Relaxed crystal structures

MgAl2GeN4 (I-4), relaxed in r2SCAN:
{"group": "I-4", "cell": {"a": 4.446, "c": 8.914}, "sites": [["Al", "2a", 0, 0, 0], ["Al", "2c", 0, 0.5, 0.25], ["Mg", "2d", 0, 0.5, 0.75], ["Ge", "2b", 0, 0, 0.5], ["N", "8g", 0.2367, 0.2681, 0.1183]]}
